Relaxed structures from a DFT study of Co(acac)3 adsorbed on Al/Co-terminated CoAl(110)

They can include metastable forms and reference structures, such as a clean host or a free molecule. Learned potentials proposed many of the starting structures, and made any amorphous part.

A slab (Al56C15Co57H21O6), relaxed in rev-vdW-DF2 with the first 56 atoms held:
155
Lattice="13.9062 0 0 -4.6354 11.472 0 0 0 27.5" pbc="T T F"
Al 0 0 6
Al 6.953 0 6
Co 4.635 0.819 6
Co 11.589 0.819 6
Al 2.318 1.639 6
Al 9.271 1.639 6
Co 0 2.458 6
Co 6.953 2.458 6
Al 4.635 3.278 6
Al 11.589 3.278 6
Co 2.318 4.097 6
Co 9.271 4.097 6
Al 0 4.917 6
Al 6.953 4.917 6
Co -2.318 5.736 6
Co 4.635 5.736 6
Al 2.318 6.555 6
Al 9.271 6.555 6
Co 0 7.375 6
Co 6.953 7.375 6
Al -2.318 8.194 6
Al 4.635 8.194 6
Co 2.318 9.014 6
Co 9.271 9.014 6
Al 0 9.833 6
Al 6.953 9.833 6
Co -2.318 10.653 6
Co 4.635 10.653 6
Al 3.477 0 8.007
Al 10.43 0 8.007
Co 1.159 0.819 8.007
Co 8.112 0.819 8.007
Al 5.794 1.639 8.007
Al 12.747 1.639 8.007
Co 3.477 2.458 8.007
Co 10.43 2.458 8.007
Al 1.159 3.278 8.007
Al 8.112 3.278 8.007
Co -1.159 4.097 8.007
Co 5.794 4.097 8.007
Al 3.477 4.917 8.007
Al 10.43 4.917 8.007
Co 1.159 5.736 8.007
Co 8.112 5.736 8.007
Al -1.159 6.555 8.007
Al 5.794 6.555 8.007
Co 3.477 7.375 8.007
Co 10.43 7.375 8.007
Al 1.159 8.194 8.007
Al 8.112 8.194 8.007
Co -1.159 9.014 8.007
Co 5.794 9.014 8.007
Al -3.477 9.833 8.007
Al 3.477 9.833 8.007
Co 1.159 10.653 8.007
Co 8.112 10.653 8.007
Al 0.011 0.018 10.022
Al 6.957 0.001 10.046
Co 4.638 0.817 9.988
Al 2.32 1.64 10.034
Co 6.964 2.429 10.007
Co 0.007 2.452 10.015
Al 4.635 3.273 10.002
Al 11.586 3.292 10.016
Co 2.319 4.088 9.992
Co 9.282 4.073 10.008
Al 0.009 4.929 9.996
Al 6.941 4.917 10.002
Co -2.311 5.746 9.973
Co 4.627 5.726 9.991
Al 2.317 6.55 10.018
Al 9.27 6.565 9.997
Co 0.007 7.376 9.99
Co 6.95 7.369 9.984
Al -2.307 8.194 10.003
Al 4.626 8.175 9.991
Co 2.312 9.012 9.979
Co 9.264 9.037 9.998
Al 0.006 9.832 9.999
Al 6.954 9.822 10.012
Co -2.32 10.68 10.006
Co 4.63 10.661 10.025
Co 11.577 0.838 10.065
Al 9.271 1.63 10.073
Co 3.501 2.467 11.931
Co -1.119 4.142 11.903
Co 5.768 4.077 11.929
Co 1.152 5.722 11.945
Co 8.111 5.74 11.911
Co 3.487 7.364 11.938
Co 10.434 7.378 11.924
Co 5.776 8.913 11.899
Co -1.118 9.014 11.924
Co 1.14 10.619 11.94
Co 8.189 10.601 11.938
Al 12.75 1.69 12.041
Al 8.051 3.321 12.019
Al 10.445 4.982 12.029
Al -3.394 9.777 12.042
Al 3.444 9.793 12.04
Al 5.785 1.621 12.106
Co 10.426 2.536 12.094
Al 1.165 3.292 12.091
Al 3.467 4.921 12.149
Al 5.792 6.502 12.14
Al -1.151 6.582 12.138
Al 1.173 8.162 12.144
Al 8.117 8.165 12.105
Al 5.804 11.349 12.073
Al -1.122 11.459 12.094
Co 1.175 0.779 12.156
Co 8.139 0.826 12.159
O 12.806 0.313 13.563
C 0.315 0.104 13.853
O 5.536 11.304 13.944
C 8.815 0.261 14.03
C 8.576 1.682 14.035
O 10.959 2.284 13.957
C 9.663 2.691 14.012
C 0.926 1.389 14.18
H 1.991 1.377 14.446
H 7.684 2.008 14.583
H 8.495 4.435 14.629
H 9.39 9.509 14.577
H 10.267 4.653 14.697
H 3.453 9.8 14.71
H -2.894 10.241 14.733
C -3.976 10.439 14.799
C 9.449 3.933 14.851
Co 11.541 0.743 14.966
C 3.382 10.867 14.98
H 2.321 11.153 14.979
C 0.189 2.225 15.123
H 0.437 4.33 15.086
H 1.933 3.463 15.487
O 12.969 1.935 15.628
C 0.847 3.47 15.647
O 7.351 10.618 15.835
H -4.208 10.735 15.835
H 9.46 3.621 15.909
H 3.792 10.969 16.001
O 10.401 1.363 16.338
H 7.008 8.132 16.588
H 0.606 3.611 16.709
C 6.906 10.231 16.969
C 7.335 8.842 17.363
H 8.434 8.789 17.406
C 10.208 0.775 17.46
C 6.085 10.994 17.814
H 8.322 1.663 17.958
H 6.919 8.542 18.332
C 9.317 1.53 18.413
H 9.732 2.534 18.586
H 5.809 10.576 18.78
H 9.207 1.011 19.372

A slab (Al56C15Co57H21O6, net moment 2.8 μB), relaxed in rev-vdW-DF2 with the first 56 atoms held:
155
Lattice="13.9062 0 0 -4.6354 11.472 0 0 0 27.5" pbc="T T F"
Al 0 0 6
Al 6.953 0 6
Co 4.635 0.819 6
Co 11.589 0.819 6
Al 2.318 1.639 6
Al 9.271 1.639 6
Co 0 2.458 6
Co 6.953 2.458 6
Al 4.635 3.278 6
Al 11.589 3.278 6
Co 2.318 4.097 6
Co 9.271 4.097 6
Al 0 4.917 6
Al 6.953 4.917 6
Co -2.318 5.736 6
Co 4.635 5.736 6
Al 2.318 6.555 6
Al 9.271 6.555 6
Co 0 7.375 6
Co 6.953 7.375 6
Al -2.318 8.194 6
Al 4.635 8.194 6
Co 2.318 9.014 6
Co 9.271 9.014 6
Al 0 9.833 6
Al 6.953 9.833 6
Co -2.318 10.653 6
Co 4.635 10.653 6
Al 3.477 0 8.007
Al 10.43 0 8.007
Co 1.159 0.819 8.007
Co 8.112 0.819 8.007
Al 5.794 1.639 8.007
Al 12.747 1.639 8.007
Co 3.477 2.458 8.007
Co 10.43 2.458 8.007
Al 1.159 3.278 8.007
Al 8.112 3.278 8.007
Co -1.159 4.097 8.007
Co 5.794 4.097 8.007
Al 3.477 4.917 8.007
Al 10.43 4.917 8.007
Co 1.159 5.736 8.007
Co 8.112 5.736 8.007
Al -1.159 6.555 8.007
Al 5.794 6.555 8.007
Co 3.477 7.375 8.007
Co 10.43 7.375 8.007
Al 1.159 8.194 8.007
Al 8.112 8.194 8.007
Co -1.159 9.014 8.007
Co 5.794 9.014 8.007
Al -3.477 9.833 8.007
Al 3.477 9.833 8.007
Co 1.159 10.653 8.007
Co 8.112 10.653 8.007
Al 0.013 0.018 10.02
Al 6.956 0 10.036
Co 4.639 0.816 9.984
Al 2.322 1.641 10.024
Co 0.001 2.447 10.024
Co 6.96 2.433 10
Al 4.635 3.275 9.999
Al 11.58 3.289 10.024
Co 2.318 4.087 9.992
Co 9.279 4.079 10.003
Al 0.005 4.924 9.998
Al 6.941 4.918 10.001
Co -2.312 5.744 9.976
Co 4.627 5.728 9.99
Al 2.316 6.548 10.016
Al 9.271 6.566 9.998
Co 0.007 7.373 9.989
Co 6.95 7.373 9.987
Al -2.307 8.193 10.002
Al 4.627 8.177 9.992
Co 2.311 9.009 9.977
Co 9.267 9.036 9.996
Al 0.005 9.829 9.997
Al 6.958 9.826 10.021
Co -2.319 10.678 10.001
Co 4.636 10.661 10.032
Co 11.581 0.835 10.07
Al 9.271 1.631 10.078
Co 3.505 2.467 11.924
Co -1.124 4.131 11.911
Co 5.768 4.08 11.927
Co 1.154 5.715 11.942
Co 8.11 5.747 11.91
Co 3.483 7.362 11.936
Co 10.437 7.379 11.925
Co 5.781 8.91 11.905
Co -1.116 9.007 11.922
Co 1.14 10.617 11.932
Co 8.215 10.616 11.939
Al 8.048 3.322 12.019
Al 10.443 4.982 12.04
Al -3.386 9.779 12.049
Al 3.444 9.793 12.033
Co 1.204 0.775 12.119
Co 8.107 0.806 12.13
Al 5.783 1.625 12.098
Al 12.728 1.684 12.085
Co 10.395 2.554 12.096
Al 1.161 3.277 12.089
Al 3.467 4.918 12.145
Al 5.79 6.502 12.139
Al -1.15 6.575 12.136
Al 1.173 8.159 12.14
Al 8.122 8.175 12.107
Al 5.815 11.359 12.093
Al -1.116 11.452 12.083
O 12.864 0.327 13.577
C 0.351 0.146 13.854
O 5.494 11.258 13.917
C 8.776 0.177 14.003
C 8.473 1.585 14.036
O 10.805 2.295 13.978
C 9.515 2.637 14.049
C 1.021 1.417 14.12
H 2.074 1.341 14.424
H 7.56 1.861 14.575
H 9.408 9.562 14.584
H 8.232 4.293 14.701
H 9.987 4.64 14.726
H 3.469 9.682 14.658
H -2.876 10.289 14.799
C -3.958 10.491 14.815
C 9.226 3.862 14.891
C 3.361 10.744 14.935
H 2.291 10.997 14.938
C 0.327 2.363 15.013
Co 11.528 0.762 15.147
H 0.699 4.457 15.081
H 2.175 3.484 15.3
O -0.834 2.195 15.452
C 1.105 3.54 15.543
H -4.243 10.794 15.835
H 9.288 3.535 15.944
H 3.771 10.851 15.955
O 7.311 10.575 16.072
O 10.374 1.385 16.605
H 0.956 3.619 16.629
H 6.722 8.048 16.667
C 6.731 10.134 17.124
C 7.059 8.706 17.484
C 10.043 0.708 17.641
H 8.15 8.585 17.563
C 5.839 10.872 17.922
H 8.16 1.644 18.05
H 6.587 8.388 18.421
C 9.092 1.401 18.585
H 5.447 10.393 18.819
H 9.533 2.354 18.913
H 8.852 0.792 19.464

A slab (Al56C15Co57H21O6), relaxed in rev-vdW-DF2 with the first 56 atoms held:
155
Lattice="13.9062 0 0 -4.6354 11.472 0 0 0 27.5" pbc="T T F"
Al 0 0 6
Al 6.953 0 6
Co 4.635 0.819 6
Co 11.589 0.819 6
Al 2.318 1.639 6
Al 9.271 1.639 6
Co 0 2.458 6
Co 6.953 2.458 6
Al 4.635 3.278 6
Al 11.589 3.278 6
Co 2.318 4.097 6
Co 9.271 4.097 6
Al 0 4.917 6
Al 6.953 4.917 6
Co -2.318 5.736 6
Co 4.635 5.736 6
Al 2.318 6.555 6
Al 9.271 6.555 6
Co 0 7.375 6
Co 6.953 7.375 6
Al -2.318 8.194 6
Al 4.635 8.194 6
Co 2.318 9.014 6
Co 9.271 9.014 6
Al 0 9.833 6
Al 6.953 9.833 6
Co -2.318 10.653 6
Co 4.635 10.653 6
Al 3.477 0 8.007
Al 10.43 0 8.007
Co 1.159 0.819 8.007
Co 8.112 0.819 8.007
Al 5.794 1.639 8.007
Al 12.747 1.639 8.007
Co 3.477 2.458 8.007
Co 10.43 2.458 8.007
Al 1.159 3.278 8.007
Al 8.112 3.278 8.007
Co -1.159 4.097 8.007
Co 5.794 4.097 8.007
Al 3.477 4.917 8.007
Al 10.43 4.917 8.007
Co 1.159 5.736 8.007
Co 8.112 5.736 8.007
Al -1.159 6.555 8.007
Al 5.794 6.555 8.007
Co 3.477 7.375 8.007
Co 10.43 7.375 8.007
Al 1.159 8.194 8.007
Al 8.112 8.194 8.007
Co -1.159 9.014 8.007
Co 5.794 9.014 8.007
Al -3.477 9.833 8.007
Al 3.477 9.833 8.007
Co 1.159 10.653 8.007
Co 8.112 10.653 8.007
Al 6.946 0.017 10.022
Al 13.903 -0.001 9.998
Co 4.644 0.802 10.006
Co 11.582 0.81 10.006
Al 2.305 1.645 10.003
Al 9.278 1.644 10.002
Co -0.009 2.451 9.992
Co 6.961 2.469 9.98
Al 4.633 3.289 9.997
Al 11.588 3.271 10.016
Co 2.315 4.098 9.989
Co 9.276 4.097 9.988
Al -0.01 4.899 9.989
Al 6.963 4.922 10.008
Co 11.579 5.733 9.977
Co 4.628 5.752 10.002
Al 2.328 6.548 10.035
Al 9.271 6.556 9.996
Co -0.003 7.384 10.024
Co 6.96 7.39 9.977
Al -2.316 8.194 10.042
Al 4.641 8.198 10.005
Co 9.278 9.012 9.986
Al 6.962 9.838 10.023
Co -2.309 10.626 10.006
Co 4.64 10.655 10.019
Co 2.302 9.031 10.058
Al -0.002 9.828 10.075
Co 1.13 0.802 11.923
Co 8.134 0.885 11.922
Co 10.426 2.442 11.935
Co 3.475 2.486 11.912
Co -1.152 4.089 11.937
Co 5.789 4.101 11.926
Co 1.13 5.63 11.905
Co 8.157 5.744 11.928
Co 10.391 7.348 11.933
Co 8.131 10.677 11.928
Al 3.407 0.057 12.018
Al 5.8 1.714 12.041
Al -1.199 6.52 12.028
Co 3.595 7.366 11.971
Co 5.817 8.922 11.978
Al 3.465 9.906 12.01
Al 1.153 3.225 12.142
Al 8.115 3.32 12.128
Al 3.478 4.923 12.135
Al 10.444 4.887 12.137
Al 5.871 6.496 12.071
Al 1.192 8.073 12.064
Al 8.117 8.204 12.108
Co -1.139 9.002 12.141
Al -3.492 9.82 12.103
Co 1.111 10.756 12.104
Al 12.734 1.644 12.151
Al 5.78 11.441 12.193
O 3.602 8.807 13.548
C 5.064 9.098 13.828
O 0.939 8.021 13.911
C -0.442 8.377 14.002
C -0.771 9.774 14.046
O 1.561 10.539 13.98
C 0.243 10.85 14.022
C 5.153 10.504 14.342
H 6.181 10.896 14.41
H -1.069 6.378 14.6
H 5.404 7.064 14.584
H -1.682 10.032 14.598
H 3.58 1.017 14.679
H 5.326 1.387 14.706
C 5.625 8.111 14.848
C 4.578 0.597 14.871
C -1.201 7.43 14.906
H -2.277 7.659 14.904
H 6.717 8.232 14.897
Co 2.243 9.03 14.947
C 4.329 10.95 15.397
H 10.135 1.288 15.636
O 2.909 7.465 15.717
H 5.204 8.305 15.849
H 4.641 0.271 15.924
H 8.382 1.462 15.94
H -0.807 7.511 15.933
O 3.329 10.305 15.879
C 9.251 0.797 16.065
O 0.967 9.387 16.305
H 2.82 4.892 16.4
C 2.518 6.962 16.824
H 9.396 0.642 17.145
H 4.236 5.704 17.083
C 3.141 5.63 17.152
C 0.878 8.722 17.396
C 1.585 7.55 17.693
H -1.09 9.407 17.903
H 2.856 5.276 18.149
C -0.109 9.285 18.386
H 1.376 7.05 18.637
H 0.226 10.285 18.701
H -0.216 8.647 19.271

A slab (Al56C15Co57H21O6, net moment 2.9 μB), relaxed in rev-vdW-DF2 with the first 56 atoms held:
155
Lattice="13.9062 0 0 -4.6354 11.472 0 0 0 27.5" pbc="T T F"
Al 0 0 6
Al 6.953 0 6
Co 4.635 0.819 6
Co 11.589 0.819 6
Al 2.318 1.639 6
Al 9.271 1.639 6
Co 0 2.458 6
Co 6.953 2.458 6
Al 4.635 3.278 6
Al 11.589 3.278 6
Co 2.318 4.097 6
Co 9.271 4.097 6
Al 0 4.917 6
Al 6.953 4.917 6
Co -2.318 5.736 6
Co 4.635 5.736 6
Al 2.318 6.555 6
Al 9.271 6.555 6
Co 0 7.375 6
Co 6.953 7.375 6
Al -2.318 8.194 6
Al 4.635 8.194 6
Co 2.318 9.014 6
Co 9.271 9.014 6
Al 0 9.833 6
Al 6.953 9.833 6
Co -2.318 10.653 6
Co 4.635 10.653 6
Al 3.477 0 8.007
Al 10.43 0 8.007
Co 1.159 0.819 8.007
Co 8.112 0.819 8.007
Al 5.794 1.639 8.007
Al 12.747 1.639 8.007
Co 3.477 2.458 8.007
Co 10.43 2.458 8.007
Al 1.159 3.278 8.007
Al 8.112 3.278 8.007
Co -1.159 4.097 8.007
Co 5.794 4.097 8.007
Al 3.477 4.917 8.007
Al 10.43 4.917 8.007
Co 1.159 5.736 8.007
Co 8.112 5.736 8.007
Al -1.159 6.555 8.007
Al 5.794 6.555 8.007
Co 3.477 7.375 8.007
Co 10.43 7.375 8.007
Al 1.159 8.194 8.007
Al 8.112 8.194 8.007
Co -1.159 9.014 8.007
Co 5.794 9.014 8.007
Al -3.477 9.833 8.007
Al 3.477 9.833 8.007
Co 1.159 10.653 8.007
Co 8.112 10.653 8.007
Al 0.007 0.01 10.048
Al 6.953 0.001 10.037
Co 4.633 0.82 9.984
Al 2.315 1.642 10.046
Co 6.959 2.434 9.997
Co 0.012 2.457 9.984
Al 4.631 3.276 10.002
Al 11.585 3.288 10.021
Co 2.32 4.093 9.988
Co 9.281 4.073 10.005
Al 0.009 4.929 9.997
Al 6.939 4.916 10
Co -2.309 5.74 9.975
Co 4.627 5.732 9.988
Al 2.316 6.553 10.016
Al 9.268 6.555 9.991
Co 0.006 7.378 9.989
Co 6.946 7.372 9.978
Al -2.305 8.192 10
Al 4.625 8.182 9.993
Co 2.308 9.014 9.979
Co 9.265 9.037 9.998
Al 0 9.835 9.996
Al 6.963 9.828 10.044
Co -2.324 10.679 9.995
Co 4.641 10.666 10.045
Co 11.579 0.815 10.064
Al 9.27 1.628 10.079
Co 3.498 2.481 11.944
Co 5.767 4.082 11.923
Co -1.12 4.156 11.912
Co 1.151 5.734 11.94
Co 8.109 5.73 11.909
Co 3.479 7.374 11.936
Co 10.428 7.362 11.906
Co 5.771 8.912 11.911
Co -1.128 9.03 11.921
Co 1.12 10.63 11.934
Al 12.768 1.723 11.991
Al 8.049 3.311 12.021
Al 10.442 4.966 12.043
Al -3.406 9.767 12.014
Al 3.435 9.805 12.038
Al 3.482 0.009 12.088
Co 1.131 0.832 12.113
Co 8.095 0.816 12.128
Al 5.774 1.632 12.092
Co 10.412 2.529 12.089
Al 1.176 3.299 12.091
Al 3.467 4.932 12.143
Al 5.788 6.502 12.139
Al -1.154 6.593 12.135
Al 8.107 8.144 12.06
Al 1.164 8.174 12.14
Co 8.209 10.62 12.073
Al 5.824 11.377 12.149
O 7.953 10.96 13.95
C 8.688 0.205 14.013
C 8.467 1.633 14.02
O 10.832 2.195 13.972
C 9.574 2.62 14.049
O 5.382 11.209 13.954
C 9.275 10.812 14.055
C 0.844 0.544 14.186
H 1.885 0.325 14.46
H 7.566 1.966 14.549
H 9.128 8.712 14.641
H 8.399 4.371 14.659
H 10.176 4.586 14.722
H -3.11 9.361 14.702
H 3.271 9.765 14.704
C 9.355 3.87 14.876
C 9.734 9.603 14.858
H 2.162 11.145 14.943
C 0.343 1.649 14.985
H 2.329 2.547 15.043
C 3.217 10.836 14.957
H 0.959 3.696 15.181
Co 11.411 0.564 15.255
O 13.059 1.778 15.378
C 1.323 2.694 15.458
H 9.368 3.553 15.932
H 9.584 9.874 15.917
H 3.622 10.948 15.979
O 7.184 10.557 16.492
O 10.204 1.384 16.568
H 1.36 2.657 16.559
C 6.658 10.345 17.637
C 9.877 0.916 17.715
H 6.862 8.216 17.671
H 7.955 1.848 17.89
C 7.094 9.072 18.322
C 5.728 11.192 18.267
C 8.876 1.742 18.485
H 8.185 9.086 18.459
H 9.278 2.755 18.639
H 5.356 10.899 19.247
H 6.61 8.931 19.295
H 8.626 1.302 19.457
